Relaxed point defects in ZnTeH (P3m1)

Each is one defect in a periodic cell, named by the atoms that it adds and removes. Nearby atoms may have rearranged, and its site needn't be the most stable one. Unless it was free, the lattice is the bulk crystal's, which may come from another functional.

One interstitial H atom (H19Te18Zn18, charge +1), loosely relaxed in r2SCAN:
55
Lattice="6.61 -3.8163 -7.1243 0 7.6326 -7.1243 6.61 3.8163 7.1243" pbc="T T T"
H 6.685 3.531 -13.294
H 6.248 3.961 -12.878
Zn 8.819 5.116 -10.703
Zn 6.751 1.245 -10.589
Zn 4.444 5.268 -10.61
Te 6.661 1.284 -7.955
Te 4.448 5.117 -7.976
Te 8.802 5.068 -8.046
Zn 11.061 6.393 -7.89
Zn 6.669 -1.264 -7.102
Zn 8.885 2.545 -7.095
Zn 4.442 2.568 -7.097
Zn 2.257 6.407 -7.109
Zn 6.65 6.4 -7.102
H 4.448 0.011 -6.407
H 8.839 -0.008 -6.381
H 2.286 3.793 -6.41
H 6.683 3.783 -6.408
H 4.507 7.623 -6.381
H 11.084 4.077 -6.349
H 9.093 7.477 -6.334
H 4.425 -0.006 -5.662
H 2.17 3.859 -5.676
H 6.601 3.863 -5.672
H 11.033 6.348 -5.684
H 4.36 7.666 -5.651
H 8.876 -0.002 -5.637
H 11.015 3.845 -5.644
H 8.885 7.632 -5.635
Te 6.645 -1.206 -4.394
Te 4.425 2.591 -4.384
Te 8.837 2.584 -4.4
Te 2.233 6.412 -4.4
Te 6.63 6.398 -4.401
Te 11.038 6.413 -3.99
Zn 11.031 1.322 -3.58
Zn 6.659 8.915 -3.583
Zn 2.223 1.31 -3.542
Zn 6.626 1.32 -3.542
Zn 8.718 5.046 -3.48
Zn 4.417 5.115 -3.549
Te 2.234 1.285 -0.877
Te 6.644 1.281 -0.878
Te 11.046 1.363 -0.917
Te 4.44 5.104 -0.881
Te 6.699 8.887 -0.922
Te 8.824 5.097 -0.843
Zn 4.447 2.568 0
Zn 8.814 2.559 0.032
Zn 6.616 6.359 0.037
H 6.643 3.8 0.743
H 6.618 3.827 1.488
Te 4.436 2.588 2.744
Te 8.843 2.596 2.731
Te 6.633 6.404 2.732

One interstitial H atom (H19Te18Zn18, charge -1), relaxed in r2SCAN:
55
Lattice="6.61 -3.8163 -7.1243 0 7.6326 -7.1243 6.61 3.8163 7.1243" pbc="T T T"
H 6.622 3.802 -13.531
H 6.638 3.879 -12.79
Zn 6.596 1.292 -10.672
Zn 4.414 5.264 -10.749
Te 6.615 1.304 -8.015
Te 4.411 5.121 -8.046
Te 8.794 5.14 -7.925
Zn 2.258 6.437 -7.158
Zn 6.562 6.437 -7.155
Zn 4.409 2.588 -7.133
Zn 8.822 2.586 -7.095
Zn 6.574 -1.217 -7.026
Zn 11.024 6.385 -7.035
H 8.815 0.055 -6.459
H 4.415 0.108 -6.436
H 2.172 3.849 -6.415
H 6.643 3.85 -6.412
H 11.012 3.819 -6.371
H 8.859 7.623 -6.4
H 4.409 7.672 -6.424
H 4.408 -0.079 -5.713
H 8.75 0.006 -5.718
H 6.543 3.749 -5.681
H 2.28 3.752 -5.684
H 4.408 7.671 -5.679
H 8.737 7.694 -5.668
H 11.031 3.824 -5.626
Te 6.684 -1.268 -4.361
Te 4.41 2.546 -4.42
Te 8.803 2.587 -4.376
Te 2.198 6.33 -4.44
Te 6.614 6.332 -4.439
Te 11.02 6.446 -4.342
Zn 2.23 1.221 -3.581
Zn 6.59 1.223 -3.578
Zn 4.405 5.043 -3.618
Zn 11.018 1.357 -3.511
Zn 8.83 5.111 -3.548
Zn 2.973 8.524 -3.248
Zn 5.803 8.501 -3.228
H 4.385 7.785 -2.585
Te 2.188 1.327 -0.91
Te 6.629 1.327 -0.908
Te 11.019 1.288 -0.871
Te 4.409 5.128 -0.924
Te 8.815 5.12 -0.891
Te 6.637 8.953 -0.804
Zn 4.409 2.594 -0.073
Zn 6.606 6.404 0.031
Zn 8.856 2.601 0.104
H 6.611 3.868 0.671
H 6.685 3.82 1.411
Te 4.41 2.732 2.621
Te 6.627 6.401 2.749
Te 8.751 2.544 2.766

One interstitial H atom (H19Te18Zn18, atomic moments summing to 0.6 μB), loosely relaxed in r2SCAN:
55
Lattice="6.61 -3.8163 -7.1243 0 7.6326 -7.1243 6.61 3.8163 7.1243" pbc="T T T"
H 6.683 3.53 -13.304
H 6.235 3.924 -12.856
Zn 8.807 5.103 -10.732
Zn 6.704 1.262 -10.595
Zn 4.435 5.192 -10.592
Te 8.791 5.078 -8.09
Te 6.674 1.273 -7.946
Te 4.448 5.148 -7.946
Zn 11.064 6.395 -7.555
Zn 6.642 -1.275 -7.116
Zn 4.448 2.573 -7.138
Zn 8.872 2.583 -7.109
Zn 2.233 6.396 -7.119
Zn 6.677 6.396 -7.109
H 4.449 0.012 -6.424
H 8.809 0.008 -6.377
H 2.297 3.796 -6.415
H 6.675 3.788 -6.415
H 4.509 7.618 -6.366
H 11.08 4.122 -6.315
H 9.137 7.461 -6.297
H 11.033 6.368 -5.865
H 4.425 0 -5.679
H 2.172 3.848 -5.682
H 6.592 3.855 -5.678
H 8.88 -0.01 -5.635
H 11.015 3.861 -5.619
H 8.875 7.62 -5.616
H 4.359 7.676 -5.639
Te 6.621 -1.232 -4.407
Te 4.429 2.588 -4.391
Te 8.823 2.596 -4.405
Te 2.22 6.394 -4.409
Te 6.643 6.389 -4.402
Te 11.046 6.393 -3.89
Zn 2.225 1.296 -3.56
Zn 6.623 1.295 -3.559
Zn 11.028 1.332 -3.602
Zn 4.423 5.121 -3.561
Zn 6.661 8.915 -3.605
Zn 8.779 5.073 -3.461
Te 11.05 1.356 -0.971
Te 6.709 8.898 -0.965
Te 2.228 1.287 -0.885
Te 6.651 1.287 -0.886
Te 4.438 5.124 -0.886
Te 8.811 5.092 -0.814
Zn 8.854 2.542 0.013
Zn 4.442 2.574 0.014
Zn 6.618 6.407 0.016
H 6.667 3.815 0.747
H 6.609 3.816 1.491
Te 4.433 2.589 2.73
Te 8.855 2.58 2.72
Te 6.64 6.414 2.723
